Relaxed structures from a DFT study of these cases:
- the reaction O-H* + HfCl4 → O-HfCl3* + HCl on a disordered RuO2 layer on Ru(0001), with 3.8 OH per nm² (a model of ruthenium's native oxide)
- the reaction HfCl4 → HfCl3* + Cl* on a disordered RuO2 layer on Ru(0001), with 3.8 OH per nm² (a model of ruthenium's native oxide)
- HfCl4 adsorbed on a disordered RuO2 layer on Ru(0001), with 3.8 OH per nm² (a model of ruthenium's native oxide)

They can include metastable forms and reference structures, such as a clean host or a free molecule. Learned potentials proposed many of the starting structures, and made any amorphous part.

A slab (H6O35Ru91, net moment 3.8 μB), relaxed in r2SCAN+rVV10 with the first 25 atoms held:
132
Lattice="13.485 0 0 -6.7425 11.6784 0 0 0 27.5" pbc="T T F"
Ru 1.348 0.779 6
Ru 4.045 0.779 6
Ru 6.742 0.779 6
Ru 9.44 0.779 6
Ru 12.136 0.779 6
Ru 0 3.114 6
Ru 2.697 3.114 6
Ru 5.394 3.114 6
Ru 8.091 3.114 6
Ru 10.788 3.114 6
Ru -1.348 5.45 6
Ru 1.348 5.45 6
Ru 4.045 5.45 6
Ru 6.742 5.45 6
Ru 9.44 5.45 6
Ru -2.697 7.786 6
Ru 0 7.786 6
Ru 2.697 7.786 6
Ru 5.394 7.786 6
Ru 8.091 7.786 6
Ru -4.045 10.121 6
Ru -1.348 10.121 6
Ru 1.348 10.121 6
Ru 4.045 10.121 6
Ru 6.742 10.121 6
Ru 5.387 1.56 8.028
Ru 1.338 3.9 8.026
Ru 4.034 3.902 8.04
Ru 9.433 3.88 8.015
Ru -2.68 6.225 8.023
Ru -0.018 6.244 8.035
Ru -4.043 8.545 8.041
Ru -1.345 8.569 8.05
Ru 1.354 8.567 8.035
Ru 6.744 8.558 8.017
Ru -5.373 10.916 8.037
Ru -2.701 10.888 8.038
Ru 0.005 1.538 8.069
Ru 8.098 1.548 8.066
Ru 10.783 1.545 8.073
Ru 2.666 1.566 8.07
Ru -1.359 3.895 8.059
Ru 6.746 3.882 8.061
Ru 2.73 6.235 8.053
Ru 5.411 6.208 8.075
Ru 8.074 6.236 8.056
Ru 4.073 8.59 8.066
Ru -0.001 10.894 8.059
Ru 2.715 10.888 8.103
Ru 5.393 10.914 8.069
Ru 9.44 5.42 10.038
Ru 1.346 5.527 10.03
Ru 6.683 0.756 10.112
Ru 4.034 0.87 10.095
Ru 5.391 3.087 10.099
Ru 8.096 3.058 10.114
Ru 10.743 3.094 10.059
Ru -0.03 3.189 10.078
Ru 2.601 3.168 10.134
Ru 6.773 5.358 10.15
Ru -2.688 7.738 10.088
Ru 5.432 7.696 10.144
Ru -0.013 7.797 10.113
Ru 2.775 7.794 10.097
Ru 8.167 7.78 10.129
Ru 1.251 10.03 10.146
Ru -3.991 10.064 10.104
Ru 6.826 10.255 10.064
Ru 1.311 0.831 10.218
Ru 12.167 0.811 10.184
Ru 9.433 0.852 10.201
Ru -1.302 5.438 10.171
Ru 4.101 5.454 10.16
Ru -1.299 10.126 10.157
Ru 4.259 10.05 10.283
O 2.612 10.771 11.382
O -0.579 4.278 11.778
O -2.721 9.887 11.819
O 6.571 0.577 12.036
O 3.991 1.306 11.97
O 8.869 2.193 11.952
O 9.5 5.117 11.956
O 1.198 6.091 11.998
O 5.71 7.383 12.043
O 2.246 3.469 12.112
O 8.456 7.656 12.129
O 2.995 7.976 12.067
O 11.894 1.112 12.207
Ru 6.825 8.926 12.243
O 5.082 9.958 12.233
O 1.296 1.016 12.252
Ru 4.121 3.264 12.328
O 6.876 4.794 12.295
Ru -3.916 11.506 12.347
O 4.155 5.287 12.408
Ru 6.523 11.361 12.381
Ru 6.844 2.475 12.461
Ru -2.994 8.04 12.63
Ru -2.15 5.509 12.708
Ru -0.272 7.497 12.676
Ru 1.691 9.379 12.664
Ru -0.805 10.446 12.784
O -5.401 10.261 12.91
Ru 0.874 4.56 13.162
Ru 2.671 6.462 13.247
O 10.998 3.679 13.302
Ru 8.246 5.862 13.262
Ru 5.781 5.992 13.491
O 5.32 2.73 13.569
O -1.429 8.707 13.585
Ru 12.071 2.101 13.817
Ru 9.312 2.792 13.775
O -0.542 5.84 13.779
O -3.391 6.542 13.815
O 1.306 7.84 13.812
O 0.765 10.569 13.791
O -2.446 11.26 13.859
O 0.129 3.02 14.031
H 4.545 0.476 14.141
H 7.738 0.779 14.126
O 7.644 1.748 14.232
O 8.433 4.29 14.347
O 7.134 7.036 14.337
O 12.909 0.302 14.385
O 4.278 7.028 14.4
O 2.22 5.022 14.659
H 2.951 4.395 14.78
H 5.503 11.436 14.829
O 10.546 1.926 14.884
H 6.244 4.13 15.032
O 5.571 4.826 14.992
H 4.196 6.701 15.309

A slab (Cl3H5HfO35Ru91, net moment 6.9 μB), relaxed in r2SCAN+rVV10 with the first 25 atoms held:
135
Lattice="13.485 0 0 -6.7425 11.6784 0 0 0 27.5" pbc="T T F"
Ru 1.348 0.779 6
Ru 4.045 0.779 6
Ru 6.742 0.779 6
Ru 9.44 0.779 6
Ru 12.136 0.779 6
Ru 0 3.114 6
Ru 2.697 3.114 6
Ru 5.394 3.114 6
Ru 8.091 3.114 6
Ru 10.788 3.114 6
Ru -1.348 5.45 6
Ru 1.348 5.45 6
Ru 4.045 5.45 6
Ru 6.742 5.45 6
Ru 9.44 5.45 6
Ru -2.697 7.786 6
Ru 0 7.786 6
Ru 2.697 7.786 6
Ru 5.394 7.786 6
Ru 8.091 7.786 6
Ru -4.045 10.121 6
Ru -1.348 10.121 6
Ru 1.348 10.121 6
Ru 4.045 10.121 6
Ru 6.742 10.121 6
Ru 5.387 1.56 8.028
Ru 1.337 3.898 8.025
Ru 4.037 3.903 8.038
Ru 6.737 3.889 8.034
Ru 9.432 3.886 8.02
Ru -2.678 6.219 8.03
Ru -0.024 6.24 8.039
Ru -4.04 8.545 8.037
Ru -1.344 8.567 8.043
Ru 1.357 8.57 8.045
Ru 6.746 8.557 8.018
Ru -5.373 10.92 8.032
Ru -2.703 10.89 8.035
Ru 0.01 1.538 8.082
Ru 8.1 1.549 8.064
Ru 10.781 1.535 8.08
Ru 2.666 1.56 8.07
Ru -1.356 3.9 8.062
Ru 2.73 6.239 8.05
Ru 5.413 6.215 8.071
Ru 8.081 6.235 8.058
Ru 4.074 8.595 8.068
Ru 0.006 10.891 8.066
Ru 2.713 10.882 8.09
Ru 5.391 10.917 8.059
Ru 1.35 5.525 10.025
Ru 6.826 10.26 10.045
Ru 6.683 0.751 10.108
Ru 4.042 0.867 10.104
Ru 5.372 3.094 10.094
Ru 8.119 3.052 10.113
Ru 10.739 3.091 10.062
Ru -0.027 3.189 10.081
Ru 2.62 3.17 10.116
Ru 6.783 5.355 10.138
Ru 9.444 5.417 10.057
Ru -2.686 7.735 10.081
Ru 5.438 7.71 10.139
Ru -0.011 7.796 10.112
Ru 2.779 7.797 10.102
Ru 8.174 7.778 10.119
Ru -3.985 10.061 10.099
Ru -1.305 10.129 10.148
Ru 12.169 0.836 10.196
Ru 9.419 0.857 10.215
Ru -1.302 5.446 10.219
Ru 4.106 5.459 10.153
Ru 1.251 10.018 10.185
Ru 1.307 0.833 10.271
Ru 4.255 10.069 10.282
O 2.612 10.774 11.401
O 8.855 2.234 11.799
O -0.647 4.254 11.795
O -2.739 9.853 11.812
O 6.593 0.588 12.031
O 4.015 1.314 11.982
O 9.533 5.079 11.995
O 1.208 6.067 11.989
O 5.708 7.418 12.041
O 2.288 3.486 12.088
O 8.478 7.658 12.111
O 2.993 7.976 12.063
O 12.031 1.215 12.171
Ru 6.852 8.943 12.227
O 5.131 10.009 12.189
O 1.354 1.064 12.293
Ru 4.159 3.267 12.344
O 6.901 4.826 12.257
Ru 6.577 11.419 12.336
Ru -3.888 11.506 12.338
Ru 6.884 2.479 12.442
O 4.181 5.291 12.372
Ru -2.975 8.002 12.617
Ru -0.247 7.475 12.657
Ru -2.139 5.454 12.787
Ru 1.727 9.409 12.762
Ru -0.822 10.433 12.753
O -5.372 10.274 12.885
Ru 0.887 4.517 13.137
Ru 8.249 5.891 13.24
Ru 2.689 6.446 13.231
Ru 5.792 5.994 13.459
O 5.375 2.761 13.565
O -1.41 8.687 13.554
O 10.998 3.69 13.657
O -0.494 5.824 13.799
O -3.394 6.55 13.837
O 1.296 7.808 13.816
O 0.685 10.585 13.817
O 0.212 3.02 13.93
O -2.431 11.239 13.854
Ru 12.126 2.067 13.975
Ru 9.286 2.85 14.035
H 4.566 0.447 14.156
H 7.771 0.809 14.167
O 10.281 1.162 14.338
O 7.618 1.773 14.265
O 7.153 7.074 14.291
O 12.898 0.123 14.364
O 8.337 4.387 14.441
O 4.292 6.943 14.41
O 2.325 4.868 14.548
Cl 3.356 9.73 14.777
H 6.461 4.278 15.044
O 5.674 4.844 14.967
H 4.244 6.549 15.295
H 1.908 5.155 15.372
Hf 4.627 11.639 15.526
Cl 11.956 2.342 16.36
Cl 4.989 10.78 17.693

A slab (H6O35Ru91, net moment 3.9 μB), relaxed in r2SCAN+rVV10 with the first 25 atoms held:
132
Lattice="13.485 0 0 -6.7425 11.6784 0 0 0 27.5" pbc="T T F"
Ru 1.348 0.779 6
Ru 4.045 0.779 6
Ru 6.742 0.779 6
Ru 9.44 0.779 6
Ru 12.136 0.779 6
Ru 0 3.114 6
Ru 2.697 3.114 6
Ru 5.394 3.114 6
Ru 8.091 3.114 6
Ru 10.788 3.114 6
Ru -1.348 5.45 6
Ru 1.348 5.45 6
Ru 4.045 5.45 6
Ru 6.742 5.45 6
Ru 9.44 5.45 6
Ru -2.697 7.786 6
Ru 0 7.786 6
Ru 2.697 7.786 6
Ru 5.394 7.786 6
Ru 8.091 7.786 6
Ru -4.045 10.121 6
Ru -1.348 10.121 6
Ru 1.348 10.121 6
Ru 4.045 10.121 6
Ru 6.742 10.121 6
Ru 5.387 1.56 8.028
Ru 1.337 3.9 8.026
Ru 4.034 3.902 8.04
Ru 9.433 3.88 8.015
Ru -2.68 6.225 8.023
Ru -0.018 6.244 8.035
Ru -4.043 8.545 8.041
Ru -1.345 8.569 8.05
Ru 1.354 8.567 8.035
Ru 6.744 8.558 8.017
Ru -5.373 10.916 8.037
Ru -2.701 10.888 8.038
Ru 0.005 1.538 8.069
Ru 8.098 1.548 8.066
Ru 10.783 1.544 8.073
Ru 2.666 1.566 8.07
Ru -1.359 3.895 8.059
Ru 6.746 3.882 8.061
Ru 2.73 6.235 8.053
Ru 5.411 6.208 8.075
Ru 8.074 6.236 8.056
Ru 4.073 8.59 8.066
Ru -0.001 10.894 8.059
Ru 2.715 10.888 8.103
Ru 5.393 10.914 8.069
Ru 9.44 5.42 10.038
Ru 1.346 5.527 10.03
Ru 6.683 0.756 10.112
Ru 4.034 0.87 10.095
Ru 5.391 3.087 10.099
Ru 8.096 3.058 10.114
Ru 10.743 3.094 10.059
Ru -0.03 3.189 10.078
Ru 2.601 3.168 10.134
Ru 6.773 5.358 10.15
Ru -2.688 7.738 10.088
Ru 5.432 7.696 10.144
Ru -0.014 7.797 10.113
Ru 2.775 7.794 10.097
Ru 8.167 7.78 10.129
Ru 1.251 10.03 10.146
Ru -3.991 10.064 10.104
Ru 6.826 10.255 10.064
Ru 1.311 0.831 10.218
Ru 12.167 0.811 10.184
Ru 9.433 0.852 10.201
Ru -1.302 5.438 10.171
Ru 4.101 5.454 10.16
Ru -1.299 10.126 10.157
Ru 4.259 10.05 10.283
O 2.612 10.77 11.382
O -0.579 4.278 11.778
O -2.722 9.887 11.819
O 6.571 0.577 12.036
O 3.991 1.306 11.97
O 8.869 2.193 11.952
O 9.499 5.117 11.956
O 1.198 6.091 11.998
O 5.71 7.382 12.043
O 2.246 3.468 12.112
O 8.456 7.656 12.129
O 2.995 7.976 12.067
O 11.893 1.111 12.207
Ru 6.825 8.926 12.243
O 5.082 9.957 12.233
O 1.295 1.016 12.252
Ru 4.121 3.264 12.328
O 6.876 4.794 12.296
Ru -3.916 11.506 12.347
O 4.155 5.287 12.408
Ru 6.523 11.361 12.381
Ru 6.844 2.475 12.461
Ru -2.994 8.04 12.63
Ru -2.15 5.509 12.708
Ru -0.272 7.497 12.676
Ru 1.691 9.379 12.664
Ru -0.805 10.446 12.784
O -5.401 10.261 12.911
Ru 0.874 4.56 13.162
Ru 2.671 6.462 13.247
O 10.998 3.678 13.302
Ru 8.246 5.862 13.262
Ru 5.782 5.991 13.491
O 5.32 2.73 13.569
O -1.429 8.707 13.585
Ru 12.071 2.101 13.817
Ru 9.312 2.791 13.775
O -0.542 5.84 13.779
O -3.391 6.542 13.815
O 1.306 7.84 13.812
O 0.765 10.569 13.791
O -2.446 11.26 13.859
O 0.128 3.02 14.031
H 4.545 0.476 14.141
H 7.738 0.778 14.126
O 7.644 1.748 14.232
O 8.432 4.29 14.347
O 7.134 7.036 14.337
O 12.909 0.302 14.385
O 4.278 7.028 14.401
O 2.22 5.021 14.659
H 2.951 4.395 14.78
H 5.503 11.437 14.83
O 10.546 1.926 14.884
H 6.244 4.129 15.032
O 5.571 4.826 14.992
H 4.195 6.701 15.309
